Relaxed point defects in Y4Al2O9 (P21/c)

Each is one defect in a periodic cell, named by the atoms that it adds and removes. Nearby atoms may have rearranged, and its site needn't be the most stable one. Unless it was free, the lattice is the bulk crystal's, which may come from another functional.

Y in place of one O atom (Al16O71Y33, charge -1), loosely relaxed in r2SCAN:
120
Lattice="-3.8337 0 -10.5588 7.373 -10.4701 0.0005 -7.373 -10.4701 -0.0005" pbc="T T T"
O -4.384 -2.833 -10.418
O -8.605 -13.324 -10.15
O -4.692 -13.298 -10.114
O -1.155 -13.277 -10.049
Y -6.534 -11.868 -9.902
Y 0.807 -11.853 -9.937
Y -2.967 -11.898 -9.774
Y -2.873 -1.292 -9.735
O 2.626 -10.486 -9.619
O -8.339 -10.527 -9.466
O -1.005 -10.595 -9.43
O -4.804 -10.441 -9.368
O -1.043 -7.741 -9.391
Al 0.597 -7.071 -9.353
Al -2.677 -17.55 -9.271
O -8.425 -7.72 -9.299
Al -6.794 -7.096 -9.341
Al -2.672 -7.121 -9.198
O -2.849 -15.86 -8.984
O -6.683 -15.837 -9.031
O -6.634 -5.463 -8.774
O -2.784 -5.472 -8.701
Y -4.665 -4.246 -8.613
Y -4.752 -14.748 -8.418
Y -1.112 -14.587 -8.296
Y -1.026 -4.113 -8.246
O 1.076 -13.271 -8.141
O -6.386 -13.229 -8.023
O -6.243 -8.034 -7.968
O -3.15 -13.287 -7.862
O 1.11 -7.919 -7.91
O -3.145 -2.793 -7.949
O -3.084 -18.376 -7.765
Y 2.735 -9.398 -7.71
Y -1.067 -9.325 -7.66
O -3.043 -8.032 -7.724
Y -8.322 -9.321 -7.587
Y -4.738 -9.521 -7.296
O -2.758 -0.216 -7.236
O 0.775 -10.692 -7.134
O -2.77 -10.67 -6.889
O -6.645 -10.645 -6.811
Al 0.637 -12.397 -6.726
Al -6.77 -12.356 -6.566
Al -2.642 -1.831 -6.581
O -0.978 -12.996 -6.493
Al -2.635 -12.358 -6.482
O -4.713 -5.1 -6.476
O -1.03 -2.527 -6.472
O -1.099 -15.796 -6.42
O -1.003 -5.435 -6.361
O -4.695 -15.783 -6.311
Y -6.532 -6.463 -6.221
Y -2.991 -6.441 -6.058
Y -2.852 -17.059 -5.914
Y 0.914 -6.672 -5.896
O -0.822 -18.501 -5.699
O -0.539 -8.461 -5.618
O -5.015 -7.93 -5.531
O 1.256 -12.518 -5.101
O -6.217 -12.935 -5.029
Y 1.03 -10.096 -5.008
O -3.11 -2.258 -4.971
O -3.081 -12.933 -4.895
Y -1.061 -14.403 -4.599
Y -0.953 -3.909 -4.594
Y 2.665 -14.288 -4.544
Y -4.713 -14.458 -4.291
O 0.835 -15.635 -4.209
O -2.788 -7.909 -4.241
O -2.869 -5.076 -4.214
Al -1.243 -19.016 -4.08
O -2.775 -15.651 -4.125
O 0.763 -5.196 -4.111
O -2.899 -18.404 -4.038
Al -1.201 -8.584 -3.983
Al -4.423 -8.535 -4.008
O -4.553 -10.246 -3.769
Al 2.754 -8.36 -3.8
O -0.892 -10.257 -3.534
O -8.4 -10.184 -3.515
O 2.649 -10.158 -3.374
Y -6.433 -11.422 -3.277
Y -2.844 -11.631 -3.011
Y 4.504 -11.597 -3.026
O -0.914 -12.973 -2.947
O -0.799 -2.416 -2.867
O 2.666 -12.978 -2.754
O -0.671 -18.08 -2.718
Y 0.874 -11.781 -2.66
O -4.894 -12.837 -2.588
O -4.808 -7.695 -2.514
O -0.867 -7.668 -2.545
Y -2.787 -6.319 -2.293
Y -2.713 -16.812 -2.185
Y 0.879 -16.602 -2.065
O 2.721 -7.612 -2.148
Y 0.865 -6.31 -2.145
O 2.782 -4.935 -1.864
O -1.025 -5.01 -1.765
O -1 -15.488 -1.62
O 2.83 -15.538 -1.577
Al -1.182 -3.329 -1.402
Al -0.943 -13.768 -1.276
Al -4.346 -13.806 -1.222
Al 2.812 -13.824 -1.183
O -2.705 -13.188 -1.246
O 4.555 -13.218 -1.197
O -6.355 -10.516 -1.188
O -2.801 -10.37 -1.162
O 4.571 -10.416 -1.15
Y -0.859 -19.685 -1.018
O 0.912 -10.389 -0.965
Y -0.939 -9.127 -0.756
Y 2.791 -9.2 -0.67
Y -4.623 -9.095 -0.683
O -2.619 -7.613 -0.401
O 0.677 -18.175 -0.265
O 4.971 -7.683 -0.336
O 0.482 -7.528 -0.158

Y in place of one O atom (Al16O71Y33, charge -3, atomic moments summing to 1.7 μB), loosely relaxed in r2SCAN:
120
Lattice="-3.8337 0 -10.5588 7.373 -10.4701 0.0005 -7.373 -10.4701 -0.0005" pbc="T T T"
O -4.505 -2.725 -10.324
O -1.2 -13.291 -10.14
O -8.734 -13.229 -10.124
Y 0.802 -11.79 -9.907
Y -2.929 -11.797 -9.788
Y -6.636 -11.661 -9.777
Y -2.973 -1.228 -9.628
O -4.744 -10.42 -9.49
O -1.052 -10.562 -9.434
O -8.438 -10.465 -9.41
O 2.551 -10.441 -9.368
O -0.951 -7.751 -9.383
Al 0.861 -7.144 -9.356
Al -6.82 -7.164 -9.339
Al -2.582 -7.12 -9.269
O -8.501 -7.598 -9.211
Al -2.97 -17.515 -9.138
O -2.768 -5.398 -9.132
Y -4.904 -14.846 -8.9
O -6.467 -5.516 -8.912
O -2.758 -15.753 -8.77
O 0.544 -5.493 -8.777
Y -0.809 -14.706 -8.459
Y -4.606 -4.273 -8.546
O -6.443 -13.291 -8.25
Y -1.095 -4.087 -8.279
O 1.041 -13.284 -8.116
O -6.29 -8.056 -7.928
O -3.155 -2.793 -7.863
O -3.558 -12.845 -7.829
O 0.958 -8.068 -7.811
O -3.081 -7.904 -7.785
O -2.981 -18.57 -7.653
Y -0.956 -9.25 -7.574
Y -8.355 -9.299 -7.546
Y -4.694 -9.469 -7.384
Y 2.594 -9.443 -7.352
O -6.531 -10.776 -7.141
O 4.571 -10.699 -7.041
O 0.717 -10.72 -6.942
O -1.171 -12.981 -6.702
Al -6.643 -12.462 -6.668
Al 0.51 -12.417 -6.673
O -2.74 -10.396 -6.694
Y -3.078 -14.692 -6.549
Al -2.696 -12.081 -6.464
O -0.967 -2.486 -6.512
Al -2.604 -1.857 -6.49
O -0.964 -15.818 -6.406
O -1.114 -5.27 -6.388
O -4.622 -5.185 -6.444
Y -6.435 -6.548 -6.158
Y 0.836 -6.482 -6.193
Y -2.809 -6.661 -5.866
Y -2.836 -17.532 -5.729
O -0.852 -7.951 -5.731
O -0.705 -18.605 -5.594
O -4.891 -8.036 -5.509
O 2.5 -7.977 -5.517
O 1.008 -13.017 -5.113
O -6.251 -12.851 -4.995
O -3.138 -12.864 -4.933
O -3.043 -2.398 -4.885
Y -0.981 -3.857 -4.627
Y -0.848 -14.525 -4.45
Y 2.694 -14.405 -4.469
O -2.905 -15.656 -4.322
O 0.951 -15.844 -4.183
Y -4.883 -14.405 -4.111
O 0.724 -5.282 -4.091
O -2.798 -5.134 -4.102
Al -1.137 -19.181 -3.977
Al -4.319 -8.608 -3.956
Al -0.817 -8.597 -4.031
O -2.683 -8.01 -4.042
Al 2.106 -8.686 -3.921
O -2.749 -18.538 -3.828
O -8.408 -10.426 -3.767
O -4.607 -10.284 -3.672
O 2.814 -10.294 -3.576
Y 0.845 -11.364 -3.278
O -1.176 -10.204 -3.29
Y -6.483 -11.409 -3.151
Y -2.889 -11.59 -2.978
Y 4.515 -11.523 -3.012
O -0.865 -12.881 -2.916
O -0.673 -2.546 -2.786
O -0.448 -18.36 -2.617
O 2.323 -13.004 -2.647
O -4.885 -12.804 -2.483
O -4.762 -7.709 -2.505
O 2.441 -7.652 -2.459
O -0.781 -7.58 -2.531
Y -2.894 -16.906 -2.377
Y -2.736 -6.422 -2.264
Y 0.93 -16.741 -2.079
O -1.029 -15.466 -2.101
Y 0.787 -6.218 -1.943
O 2.766 -4.925 -1.793
O 2.819 -15.537 -1.571
Al -1.127 -13.832 -1.468
O -1.074 -5.045 -1.464
O 4.558 -13.159 -1.292
Al -1.183 -3.332 -1.315
Al 2.931 -13.836 -1.236
O 0.945 -10.564 -1.165
Al -4.393 -13.785 -1.123
O -6.484 -10.47 -1.054
O -2.912 -10.43 -1.078
O 4.618 -10.372 -1.094
O -2.723 -13.258 -1.047
Y -0.932 -9.253 -0.984
Y 2.748 -9.097 -0.697
Y -0.884 -19.475 -0.643
Y -4.696 -9.026 -0.617
O 4.686 -7.63 -0.55
O -2.618 -7.746 -0.374
O 0.867 -18.089 -0.294
O 0.638 -7.766 -0.208
O -0.277 -13.473 -0.023

Y in place of one O atom (Al16O71Y33, charge +2, atomic moments summing to 0.7 μB), loosely relaxed in r2SCAN:
120
Lattice="-3.8337 0 -10.5588 7.373 -10.4701 0.0005 -7.373 -10.4701 -0.0005" pbc="T T T"
O -4.34 -2.87 -10.425
O -4.44 -13.194 -10.329
O -1.3 -13.231 -10.153
O -8.658 -13.35 -10.136
Y -6.534 -11.807 -9.896
Y 0.787 -11.793 -9.934
Y -2.873 -1.318 -9.752
O 2.621 -10.487 -9.624
Y -2.958 -11.708 -9.498
O -8.334 -10.546 -9.47
O -0.992 -10.53 -9.418
Al -2.675 -17.56 -9.271
O -4.831 -10.389 -9.333
O -8.425 -7.739 -9.318
O -1.033 -7.707 -9.341
Al -6.803 -7.085 -9.346
Al 0.623 -7.08 -9.338
Al -2.673 -7.109 -9.161
O -2.831 -15.866 -8.99
O -6.651 -15.861 -8.932
O -6.653 -5.443 -8.804
O -2.809 -5.465 -8.67
Y -4.678 -4.226 -8.596
Y -4.708 -14.732 -8.487
Y -1.107 -14.573 -8.336
O 1.016 -13.273 -8.203
Y -1.05 -4.101 -8.249
O -6.352 -13.199 -8.093
O -6.245 -8.003 -7.958
O 1.13 -7.949 -7.888
O -3.177 -2.756 -7.924
O -3.169 -13.304 -7.834
O -3.087 -18.365 -7.749
Y 2.772 -9.436 -7.723
O -3.031 -8.028 -7.688
Y -8.316 -9.323 -7.578
Y -1.056 -9.278 -7.648
O 0.78 -10.72 -7.186
O 4.625 -10.661 -7.168
Y -4.774 -9.477 -7.246
O -2.789 -10.734 -7.073
Al 0.635 -12.423 -6.753
O -6.648 -10.652 -6.802
Al -6.762 -12.372 -6.596
O -0.983 -12.987 -6.505
Al -2.634 -12.369 -6.462
O -1.027 -2.545 -6.473
Al -2.643 -1.825 -6.546
O -4.673 -15.745 -6.365
O -1.081 -15.739 -6.421
O -4.742 -5.06 -6.443
O -1.014 -5.427 -6.349
Y -6.538 -6.445 -6.217
Y -2.808 -17.002 -5.95
Y 0.894 -6.564 -6.027
Y -3.027 -6.411 -6.041
O -0.806 -18.476 -5.712
O -0.468 -8.445 -5.589
O -5.006 -7.905 -5.51
O -6.194 -12.963 -5.063
O 1.224 -12.487 -5.096
Y 1.049 -10.09 -5.114
O -3.023 -12.911 -4.851
O -3.131 -2.257 -4.928
Y -1.023 -14.364 -4.6
Y -0.951 -3.936 -4.573
Y 2.638 -14.283 -4.515
Y -4.702 -14.463 -4.317
O 0.821 -15.631 -4.166
O -2.775 -7.921 -4.214
O -2.894 -5.074 -4.186
Al -1.242 -19.028 -4.111
O -2.904 -18.434 -4.116
O -2.743 -15.632 -4.117
O 0.802 -5.273 -4.136
Al -1.205 -8.616 -3.99
Al -4.416 -8.543 -4.001
Al 2.789 -8.417 -3.86
O -4.524 -10.264 -3.8
O -0.841 -10.312 -3.639
O -8.429 -10.195 -3.522
O 2.578 -10.207 -3.459
Y -6.437 -11.422 -3.308
Y -2.875 -11.625 -2.991
Y 4.529 -11.59 -3.023
O -0.782 -2.411 -2.884
O -0.796 -13.036 -2.775
O -0.703 -18.097 -2.728
Y 0.871 -11.661 -2.676
O 2.464 -13.072 -2.587
O -4.911 -12.855 -2.605
O -0.754 -7.723 -2.576
O -4.81 -7.719 -2.506
O 2.648 -7.641 -2.264
Y -2.779 -6.354 -2.295
Y -2.734 -16.848 -2.217
Y 0.878 -16.678 -2.07
Y 0.856 -6.256 -2.077
O -1.02 -5.004 -1.818
O 2.77 -4.967 -1.828
O -1.002 -15.559 -1.515
O 2.834 -15.601 -1.491
Al -1.125 -3.324 -1.414
Al -1.187 -13.87 -1.264
Al -4.439 -13.82 -1.21
O -2.799 -13.206 -1.195
O 4.611 -13.203 -1.211
O -6.355 -10.518 -1.209
O -2.774 -10.362 -1.172
O 4.519 -10.395 -1.166
Al 3.004 -13.912 -1.141
Y -0.869 -19.699 -1.031
O 0.907 -10.47 -0.904
Y -4.637 -9.105 -0.676
Y -0.932 -9.109 -0.716
Y 2.775 -9.13 -0.646
O 4.903 -7.695 -0.353
O -2.579 -7.602 -0.402
O 0.654 -18.201 -0.256
O 0.551 -7.552 -0.151

Y in place of one O atom (Al16O71Y33, charge +4, atomic moments summing to 0.5 μB), loosely relaxed in r2SCAN:
120
Lattice="-3.8337 0 -10.5588 7.373 -10.4701 0.0005 -7.373 -10.4701 -0.0005" pbc="T T T"
O -4.358 -2.906 -10.381
O -4.465 -13.209 -10.321
O -8.622 -13.256 -10.156
O -1.301 -13.267 -10.095
Y 0.781 -11.853 -9.851
Y -6.596 -11.849 -9.898
Y -2.935 -1.313 -9.799
Y -2.933 -11.749 -9.593
O -8.433 -10.543 -9.457
O 2.574 -10.45 -9.539
O -8.369 -7.708 -9.491
O -0.978 -10.558 -9.446
O -4.806 -10.38 -9.423
Al -6.724 -7.081 -9.377
Al -2.653 -17.592 -9.322
O -1.073 -7.757 -9.302
Al -2.717 -7.131 -9.254
Al 0.54 -7.036 -9.344
O -6.691 -15.799 -9.085
O -6.598 -5.417 -8.871
O -2.787 -5.437 -8.884
O -2.807 -15.973 -8.688
Y -4.738 -14.707 -8.528
Y -4.667 -4.243 -8.523
Y -1.039 -14.559 -8.264
Y -1.048 -4.091 -8.308
O -6.379 -13.196 -8.079
O 1.059 -13.201 -8.076
O -3.064 -18.535 -7.891
O -3.17 -13.303 -7.863
O -6.338 -7.97 -7.856
O 1.125 -7.832 -7.887
O -3.168 -2.726 -7.942
O -3.206 -7.962 -7.769
Y 2.54 -9.418 -7.652
Y -8.323 -9.252 -7.717
Y -1.065 -9.346 -7.599
Y -4.763 -9.529 -7.376
O -2.832 -10.726 -7.086
O 0.753 -10.597 -6.97
O 4.548 -10.617 -6.973
O -6.691 -10.625 -6.885
Al -6.794 -12.34 -6.603
Al 0.627 -12.3 -6.617
Al -2.654 -1.867 -6.551
O -0.996 -12.968 -6.501
Al -2.648 -12.366 -6.488
O -0.949 -15.81 -6.401
O -4.763 -15.655 -6.421
O -0.904 -5.308 -6.379
O -4.627 -5.181 -6.386
O -1.052 -2.527 -6.431
Y -2.905 -16.89 -6.239
Y -6.426 -6.419 -6.12
Y 0.872 -6.572 -5.992
Y -2.741 -6.494 -5.97
O -0.937 -8.062 -5.826
O -1.474 -18.689 -5.587
O 2.804 -8.127 -5.374
O -6.216 -12.914 -5.059
O 1.16 -12.805 -5.042
Y 4.412 -9.804 -4.984
O -3.028 -12.893 -4.861
O 4.165 -12.379 -4.896
Y -0.965 -14.371 -4.6
O -6.211 -8.197 -4.613
Y -0.805 -3.92 -4.56
Y 2.654 -14.322 -4.47
Y -4.65 -14.427 -4.405
Al -0.488 -19.027 -4.156
O -2.774 -15.756 -4.207
O 0.871 -15.651 -4.17
Al -1.093 -8.637 -4.181
O 0.908 -5.248 -4.113
O -2.78 -4.973 -4.149
Al -4.497 -8.475 -3.936
Al 2.141 -8.484 -3.757
O -2.656 -7.843 -3.844
O -8.473 -10.195 -3.716
O -4.52 -10.191 -3.533
O -1.058 -10.219 -3.45
O 2.715 -10.143 -3.55
O 0.457 -7.985 -3.537
Y -6.408 -11.451 -3.274
Y 0.882 -11.494 -3.146
Y -2.84 -11.588 -2.994
O -0.733 -12.955 -2.826
Y 4.535 -11.879 -2.755
O -0.791 -2.463 -2.781
O -0.938 -18.118 -2.738
O -4.954 -12.912 -2.614
O 2.495 -12.945 -2.554
O -4.758 -7.632 -2.382
O 2.857 -7.63 -2.431
Y -2.921 -6.23 -2.196
Y -2.714 -16.734 -2.148
Y 0.832 -16.727 -2.144
Y 0.994 -6.201 -2.051
O -0.937 -5.131 -1.805
O 2.798 -4.991 -1.696
O -0.947 -15.478 -1.618
O 2.666 -15.529 -1.576
Al -1.123 -13.786 -1.325
O -2.773 -13.205 -1.254
Al -1.096 -3.465 -1.345
Al -4.414 -13.804 -1.209
O -6.469 -10.508 -1.206
Al 2.889 -13.883 -1.119
O 4.6 -13.425 -1.118
O 0.962 -10.54 -1.077
O 4.552 -10.478 -1.131
O -2.814 -10.412 -1.084
Y -0.957 -19.649 -0.941
Y -0.9 -9.292 -0.808
Y -4.659 -9.187 -0.778
Y 2.781 -9.142 -0.648
O -2.339 -7.566 -0.423
O 0.573 -18.123 -0.299
O 0.669 -7.685 -0.319
O 4.827 -7.695 -0.341

Y in place of one O atom (Al16O71Y33, charge -2, atomic moments summing to 0.6 μB), loosely relaxed in r2SCAN:
120
Lattice="-3.8337 0 -10.5588 7.373 -10.4701 0.0005 -7.373 -10.4701 -0.0005" pbc="T T T"
O -4.367 -2.829 -10.41
O -8.605 -13.311 -10.146
O -4.699 -13.306 -10.11
O -1.165 -13.28 -10.048
Y -6.535 -11.867 -9.907
Y 0.791 -11.834 -9.912
Y -2.974 -11.9 -9.787
Y -2.859 -1.273 -9.696
O 2.619 -10.487 -9.593
O -1.036 -10.588 -9.465
O -8.301 -10.507 -9.5
O -4.806 -10.441 -9.376
O -1.04 -7.738 -9.407
Al -2.686 -17.568 -9.251
O -8.423 -7.706 -9.301
Al -6.792 -7.088 -9.345
Al 0.606 -7.082 -9.345
Al -2.667 -7.116 -9.214
O -2.863 -15.876 -8.961
O -6.689 -15.845 -9.015
O -6.631 -5.455 -8.786
O -2.784 -5.467 -8.721
Y -4.664 -4.24 -8.611
Y -4.763 -14.751 -8.411
Y -1.114 -14.589 -8.294
Y -1.04 -4.098 -8.233
O 1.071 -13.273 -8.135
O -6.395 -13.225 -8.018
O -6.232 -8.021 -7.973
O -3.161 -13.288 -7.872
O 1.127 -7.944 -7.919
O -3.141 -2.815 -7.935
O -3.072 -18.41 -7.749
Y -1.071 -9.322 -7.669
O -3.053 -8.023 -7.741
Y 2.753 -9.481 -7.63
Y -8.301 -9.309 -7.604
O -2.646 -0.245 -7.364
Y -4.731 -9.519 -7.306
O 0.629 -10.701 -7.147
O -2.786 -10.673 -6.908
O -6.631 -10.638 -6.817
Al 0.639 -12.398 -6.709
Al -6.789 -12.344 -6.565
Al -2.698 -1.806 -6.567
O -0.991 -13.018 -6.519
Al -2.637 -12.358 -6.496
O -4.71 -5.107 -6.47
O -1.051 -2.5 -6.471
O -1.09 -15.808 -6.425
O -1.014 -5.418 -6.362
O -4.693 -15.766 -6.308
Y -6.526 -6.469 -6.213
Y -2.98 -6.455 -6.055
Y -2.862 -17.067 -5.914
Y 0.916 -6.681 -5.9
O -0.812 -18.509 -5.692
O -0.54 -8.442 -5.649
O -5.001 -7.935 -5.532
O -6.227 -12.922 -5.028
O 1.16 -12.617 -5.05
Y 1.113 -10.087 -5.037
O -3.087 -12.924 -4.907
O -3.065 -2.314 -4.936
Y -1.039 -14.388 -4.622
Y -0.974 -3.888 -4.603
Y 2.662 -14.3 -4.531
Y -4.716 -14.452 -4.295
O 0.836 -15.659 -4.201
O -2.761 -7.935 -4.248
O -2.871 -5.098 -4.212
Al -1.237 -19.012 -4.07
O -2.766 -15.639 -4.128
O 0.759 -5.182 -4.117
O -2.887 -18.39 -4.018
Al -1.147 -8.594 -3.995
Al -4.401 -8.538 -4.011
O -4.559 -10.245 -3.76
Al 2.753 -8.328 -3.791
O -0.898 -10.279 -3.538
O -8.402 -10.183 -3.514
Y -6.437 -11.418 -3.266
O 2.649 -10.123 -3.323
Y -2.84 -11.629 -3.021
Y 4.5 -11.584 -3.022
O -0.936 -12.988 -2.946
O -0.799 -2.408 -2.855
O -0.655 -18.085 -2.707
O 2.668 -12.964 -2.749
Y 0.853 -11.78 -2.688
O -4.897 -12.83 -2.588
O -4.795 -7.687 -2.523
O -0.882 -7.67 -2.538
Y -2.779 -6.327 -2.301
Y -2.707 -16.797 -2.183
Y 0.859 -6.312 -2.166
Y 0.883 -16.604 -2.056
O 2.73 -7.579 -2.141
O 2.781 -4.924 -1.867
O -1.032 -5.003 -1.762
O -0.992 -15.491 -1.6
O 2.836 -15.529 -1.581
Al -1.179 -3.321 -1.389
Al -0.944 -13.767 -1.275
Al -4.352 -13.797 -1.22
Al 2.817 -13.817 -1.183
O -2.709 -13.187 -1.241
O 4.556 -13.207 -1.18
O -6.359 -10.509 -1.177
O -2.797 -10.37 -1.178
O 4.577 -10.41 -1.14
Y -0.861 -19.679 -0.988
O 0.895 -10.398 -0.978
Y -0.942 -9.131 -0.77
Y 2.774 -9.205 -0.698
Y -4.618 -9.092 -0.689
O -2.62 -7.615 -0.402
O 0.684 -18.174 -0.258
O 4.984 -7.665 -0.339
O 0.485 -7.534 -0.172

Al in place of one O atom (Al17O71Y32, charge +1), loosely relaxed in r2SCAN:
120
Lattice="-3.8337 0 -10.5588 7.373 -10.4701 0.0005 -7.373 -10.4701 -0.0005" pbc="T T T"
O -4.449 -2.834 -10.375
O -4.424 -13.255 -10.324
O -1.265 -13.263 -10.15
O -8.677 -13.356 -10.144
Y 0.84 -11.858 -9.955
Y -6.579 -11.793 -9.856
Y -2.898 -1.332 -9.789
Y -2.949 -11.725 -9.625
O 2.652 -10.462 -9.507
O -8.433 -10.559 -9.381
O -0.948 -10.563 -9.433
O -4.816 -10.416 -9.399
O -1.058 -7.732 -9.42
Al -6.783 -7.059 -9.363
Al 0.594 -7.129 -9.375
O -8.413 -7.721 -9.296
Al -2.663 -17.548 -9.241
Al -2.694 -7.109 -9.25
O -2.781 -15.86 -8.91
O -6.639 -5.383 -8.876
O -2.829 -5.43 -8.842
O -6.633 -15.968 -8.732
Y -4.675 -14.702 -8.525
Y -4.686 -4.199 -8.502
Y -1.066 -14.499 -8.293
Y -1.093 -4.088 -8.256
O -6.378 -13.253 -8.094
O 1.077 -13.114 -8.074
O 1.098 -8.053 -7.95
O -6.235 -7.961 -7.961
O -3.178 -13.25 -7.851
O -3.143 -2.712 -7.91
O -3.096 -18.382 -7.74
Y -1.087 -9.274 -7.711
O -3.032 -7.995 -7.742
Y 2.796 -9.481 -7.608
Y -8.323 -9.317 -7.543
Y -4.766 -9.465 -7.326
O -2.803 -10.664 -7.055
O -6.626 -10.677 -6.909
O 4.615 -10.621 -6.902
O 0.872 -10.549 -6.806
Al -6.751 -12.385 -6.608
Al 0.656 -12.303 -6.579
O -0.994 -12.86 -6.528
Al -2.658 -12.309 -6.469
Al -2.633 -1.844 -6.471
O -4.629 -15.695 -6.398
O -1.008 -15.692 -6.424
O -1.066 -5.386 -6.394
O -4.689 -5.122 -6.409
O -1.014 -2.543 -6.447
Y 0.878 -6.424 -6.277
Y -6.507 -6.467 -6.167
Y -2.759 -16.933 -5.987
Y -2.996 -6.497 -5.988
O -0.78 -18.467 -5.707
O -0.521 -8.307 -5.634
O -4.983 -7.966 -5.513
Al 0.88 -9.475 -5.32
O -6.167 -12.944 -5.074
O 1.125 -12.903 -5.028
O -3.035 -12.873 -4.859
O -3.109 -2.383 -4.881
Y -0.927 -14.287 -4.609
Y -0.952 -3.959 -4.566
Y -4.684 -14.451 -4.35
Y 2.642 -14.389 -4.343
O -2.934 -18.452 -4.237
O 0.811 -15.749 -4.154
O -2.725 -15.612 -4.155
O -2.766 -7.989 -4.202
O 0.838 -5.33 -4.216
O -2.817 -5.154 -4.172
Al -1.27 -19.066 -4.135
Al -1.173 -8.697 -3.963
Al -4.411 -8.592 -3.986
Al 2.833 -8.648 -3.921
O -4.576 -10.296 -3.74
O -8.421 -10.239 -3.585
Y -6.452 -11.451 -3.287
O 2.912 -10.229 -3.165
Y 0.866 -11.432 -3.057
O -1.247 -10.227 -3.112
Y 4.554 -11.655 -2.989
Y -2.922 -11.646 -2.921
O -0.734 -2.477 -2.85
O -0.778 -12.974 -2.797
O -0.759 -18.146 -2.729
O 2.422 -12.953 -2.586
O -4.959 -12.931 -2.581
O -0.732 -7.646 -2.648
O -4.819 -7.743 -2.497
O 2.556 -7.665 -2.456
Y -2.761 -16.852 -2.292
Y -2.749 -6.396 -2.305
Y 0.841 -16.708 -2.095
Y 0.848 -6.255 -2.059
O -1.015 -5.034 -1.761
O 2.804 -5.025 -1.768
O 2.782 -15.526 -1.706
O -1.014 -15.541 -1.574
Al -1.139 -3.362 -1.384
Al -1.15 -13.836 -1.311
Al -4.421 -13.862 -1.199
Al 2.941 -13.865 -1.195
O 4.591 -13.252 -1.242
O -2.789 -13.229 -1.164
O -6.398 -10.524 -1.182
O 4.654 -10.443 -1.092
Y -0.873 -19.676 -0.981
O 0.927 -10.511 -1.005
O -2.941 -10.419 -1.029
Y -0.966 -9.212 -0.891
Y 2.779 -9.24 -0.812
Y -4.66 -9.105 -0.637
O 4.886 -7.655 -0.414
O -2.59 -7.636 -0.415
O 0.641 -18.161 -0.226
O 0.523 -7.633 -0.216

Al in place of one O atom (Al17O71Y32, charge +3), relaxed in r2SCAN:
120
Lattice="-3.8337 0 -10.5588 7.373 -10.4701 0.0005 -7.373 -10.4701 -0.0005" pbc="T T T"
O -4.443 -2.822 -10.375
O -4.432 -13.228 -10.341
O -8.726 -13.377 -10.161
O -1.258 -13.254 -10.135
Y 0.823 -11.864 -9.975
Y -6.527 -11.798 -9.892
Y -2.893 -1.317 -9.779
Y -2.934 -11.727 -9.591
O -8.351 -10.562 -9.466
O 2.617 -10.45 -9.519
O -0.945 -10.553 -9.379
O -4.806 -10.411 -9.356
O -8.439 -7.736 -9.302
O -1.03 -7.72 -9.312
Al 0.633 -7.135 -9.316
Al -6.822 -7.039 -9.328
Al -2.696 -17.576 -9.236
Al -2.666 -7.083 -9.18
O -2.793 -15.893 -8.826
O -6.662 -5.367 -8.839
O -6.62 -15.969 -8.681
O -2.846 -5.43 -8.735
Y -4.676 -14.689 -8.514
Y -4.703 -4.17 -8.497
Y -1.073 -14.494 -8.271
Y -1.109 -4.053 -8.252
O -6.37 -13.214 -8.121
O 1.09 -13.049 -8.051
O -6.247 -7.966 -7.955
O -3.171 -13.246 -7.854
O 1.147 -8.053 -7.887
O -3.136 -2.72 -7.916
O -3.138 -18.425 -7.739
O -3.046 -8.013 -7.715
Y 2.774 -9.543 -7.593
Y -8.322 -9.331 -7.561
Y -1.126 -9.296 -7.643
Y -4.785 -9.467 -7.263
O -2.819 -10.672 -7.009
O 4.626 -10.65 -6.976
O -6.639 -10.664 -6.859
Al -6.748 -12.381 -6.609
O 0.811 -10.537 -6.644
O -1.005 -12.881 -6.496
Al -2.665 -12.325 -6.454
Al 0.635 -12.309 -6.531
O -1.007 -2.538 -6.456
Al -2.627 -1.854 -6.48
O -4.631 -15.683 -6.39
O -0.996 -15.67 -6.394
O -1.089 -5.347 -6.39
O -4.712 -5.101 -6.409
Y 0.843 -6.35 -6.311
Y -6.516 -6.467 -6.164
Y -2.745 -16.905 -6.049
Y -3.023 -6.456 -6.02
O -0.798 -18.461 -5.731
O -0.497 -8.16 -5.655
O -5.001 -7.955 -5.502
Al 0.783 -9.417 -5.271
O -6.179 -12.965 -5.073
O 1.115 -12.893 -4.973
O -3.059 -12.905 -4.856
O -3.086 -2.408 -4.885
Y -0.937 -14.309 -4.575
Y -0.971 -3.954 -4.57
Y -4.706 -14.49 -4.366
Y 2.65 -14.411 -4.399
O -2.995 -18.479 -4.344
Al -1.314 -19.064 -4.168
O -2.736 -15.635 -4.164
O -2.794 -8.018 -4.2
O 0.815 -5.367 -4.215
O -2.832 -5.183 -4.151
O 0.817 -15.745 -4.136
O -0.374 -10.106 -4.05
Al -4.443 -8.596 -3.984
Al -1.178 -8.529 -4.034
Al 2.83 -8.684 -3.909
O -4.578 -10.308 -3.757
O -8.456 -10.233 -3.589
O 2.785 -10.372 -3.485
Y -6.487 -11.442 -3.31
Y -3.016 -11.724 -2.954
Y 4.551 -11.665 -3.005
Y 0.961 -11.59 -2.952
O -0.864 -12.865 -2.78
O -0.742 -2.473 -2.846
O -0.826 -18.138 -2.747
O 2.443 -13.08 -2.557
O -4.936 -12.906 -2.596
O -0.755 -7.762 -2.561
O -4.829 -7.754 -2.493
O 2.581 -7.752 -2.428
Y -2.76 -16.851 -2.301
Y -2.788 -6.389 -2.258
Y 0.835 -16.723 -2.093
Y 0.857 -6.278 -2.095
O -0.995 -5.054 -1.768
O 2.767 -5.03 -1.814
O 2.79 -15.616 -1.556
O -1.019 -15.5 -1.643
Al -1.124 -3.376 -1.379
Al -1.18 -13.812 -1.316
Al -4.461 -13.877 -1.205
O 4.602 -13.274 -1.235
O -2.828 -13.241 -1.157
O -6.396 -10.513 -1.194
O -2.744 -10.36 -1.214
Al 2.976 -13.94 -1.14
O 4.554 -10.413 -1.137
Y -0.896 -19.679 -0.999
O 0.928 -10.491 -0.998
Y -4.635 -9.108 -0.664
Y -0.905 -9.114 -0.676
Y 2.771 -9.142 -0.653
O 4.856 -7.652 -0.379
O -2.579 -7.613 -0.367
O 0.611 -18.161 -0.237
O 0.631 -7.589 -0.184
